Relaxed structures: Fm-3m ThSe(100) on Fm-3m ThP(100)

1 cell of ThSe(100) on 1 of ThP(100), with [01-1] along [011]; the film is strained by −1.2% and −1.2% in the plane and +0.7% along its normal. The learned potential PET-MAD placed the film on the substrate, for up to three pairs of terminations. DFT then relaxed up to 6 Å on each side of the interface, with the rest of the substrate held and the rest of the film rigid, and the same atoms of each slab alone.

The interface (4 P, 4 Se and 8 Th atoms), relaxed in r2SCAN+rVV10:
16
Lattice="4.1397 0 0 0 4.1397 0 0 0 34.56" pbc="T T F"
P 0.01 4.136 6.716
Th 2.078 2.066 6.921
Th 0.003 0.001 9.709
P 2.072 2.07 9.698
P 0.003 0.013 12.591
Th 2.073 2.083 12.612
Th 0.004 0.034 15.427
P 2.074 2.104 15.601
Se 0.007 0.072 18.399
Th 2.077 2.142 18.549
Th 0.012 0.129 21.357
Se 2.082 2.2 21.669
Se 0.018 0.153 24.302
Th 2.086 2.223 24.714
Th 0.018 0.125 27.182
Se 2.088 2.197 27.832

The strained slab of Fm-3m ThSe(100) alone (4 Se and 4 Th atoms), relaxed in r2SCAN+rVV10:
8
Lattice="4.1397 0 0 0 4.1397 0 0 0 23.04" pbc="T T F"
Se 0.02 0.294 6.695
Th 2.09 2.363 7.344
Th 0.027 0.315 9.864
Se 2.097 2.387 10.309
Se 0.031 0.318 12.877
Th 2.1 2.388 13.289
Th 0.032 0.29 15.756
Se 2.101 2.362 16.407
